Relaxed crystal structures

NbOBr2Cl (C2), relaxed in r2SCAN+rVV10:
{"group": "C2", "cell": {"a": 13.15, "b": 3.879, "c": 11.224, "beta": 118.48}, "sites": [["Nb", "4c", 0.1193, 0, 0.1903], ["O", "4c", 0.1086, 0.5412, 0.1743], ["Br", "4c", 0.1039, 0.0484, 0.3976], ["Br", "4c", 0.1721, 0.5489, 0.7189], ["Cl", "4c", 0.0992, 0.0553, 0.9529]]}

NbOCl3 (P-421m), relaxed in r2SCAN+rVV10:
{"group": "P-42_1m", "cell": {"a": 10.841, "c": 3.879}, "sites": [["Nb", "4e", 0.1276, 0.6276, 0.2026], ["O", "4e", 0.1154, 0.6154, 0.746], ["Cl", "4e", 0.6061, 0.1061, 0.7393], ["Cl", "8f", 0.3363, 0.607, 0.2532]]}

NbOF3 (Imm2), relaxed in r2SCAN+rVV10:
{"group": "Imm2", "cell": {"a": 7.981, "b": 4.044, "c": 3.969}, "sites": [["Nb", "2a", 0, 0, 0], ["O", "2a", 0, 0, 0.5603], ["F", "2b", 0, 0.5, 0.0585], ["F", "4c", 0.2319, 0, 0.0843]]}

NbOF3 (I4), relaxed in r2SCAN+rVV10:
{"group": "I4", "cell": {"a": 11.79, "c": 3.853}, "sites": [["Nb", "8c", 0.0562, 0.2406, 0], ["O", "8c", 0.0516, 0.2213, 0.5391], ["F", "8c", 0.1378, 0.085, 0.0472], ["F", "8c", 0.196, 0.3108, 0.0435], ["F", "8c", -0.0329, 0.3687, 0.0428]]}

TaNbO2F6 (C2), relaxed in r2SCAN+rVV10:
{"group": "I2", "cell": {"a": 11.817, "b": 3.802, "c": 11.868, "beta": 90.03}, "sites": [["Nb", "4c", 0.2421, 0, 0.0565], ["O", "4c", 0.2195, 0.5291, 0.0512], ["F", "4c", 0.0854, 0.0358, 0.1375], ["F", "4c", 0.3106, 0.0334, 0.1961], ["F", "4c", 0.3706, 0.0324, -0.0307], ["Ta", "4c", 0.0561, 0.0372, -0.2382], ["O", "4c", 0.0513, 0.5364, -0.2177], ["F", "4c", 0.1401, 0.0362, -0.0856], ["F", "4c", 0.1943, 0.0357, -0.3119], ["F", "4c", -0.0325, 0.036, -0.3668]]}

NbO2F (Amm2), relaxed in r2SCAN+rVV10:
{"group": "Amm2", "cell": {"a": 4.063, "b": 5.474, "c": 5.518}, "sites": [["Nb", "2a", 0, 0, 0], ["F", "2b", 0.5, 0, 0.0381], ["O", "4d", 0, 0.2468, 0.2895]]}

NbO2F (P3121), no spin, relaxed in r2SCAN+rVV10:
{"group": "P3_121", "cell": {"a": 5.551, "c": 6.705}, "sites": [["Nb", "3a", 0.3679, 0, "1/3"], ["O", "6c", 0.1438, 0.6519, 0.4836], ["F", "3b", 0.8531, 0, "5/6"]]}

TaNbO3F4 (P21), relaxed in r2SCAN+rVV10:
{"group": "P2_1", "cell": {"a": 6.97, "b": 3.837, "c": 8.827, "beta": 103.05}, "sites": [["Nb", "2a", 0.3088, 0.285, 0.1701], ["Ta", "2a", 0.0395, 0.2938, -0.2586], ["O", "2a", 0.1642, 0.3049, -0.0409], ["O", "2a", 0.2414, 0.7978, 0.1872], ["O", "2a", -0.0248, 0.7975, -0.2426], ["F", "2a", 0.55, 0.2935, 0.1131], ["F", "2a", 0.2757, 0.2976, -0.3188], ["F", "2a", 0.4285, 0.3141, 0.381], ["F", "2a", -0.119, 0.3042, -0.4631]]}

Ta2Nb2O5F10 (Imm2), relaxed in r2SCAN+rVV10:
{"group": "Imm2", "cell": {"a": 13.558, "b": 10.461, "c": 3.81}, "sites": [["Nb", "4c", 0.2441, 0, 0], ["Ta", "4d", 0, 0.1835, 0.0427], ["O", "2a", 0, 0, 0.0267], ["O", "4c", 0.2174, 0, 0.5262], ["O", "4d", 0, 0.1866, 0.5336], ["F", "4d", 0, 0.3638, 0.0254], ["F", "8e", 0.148, 0.1614, 0.032], ["F", "8e", 0.3372, 0.1266, 0.0225]]}
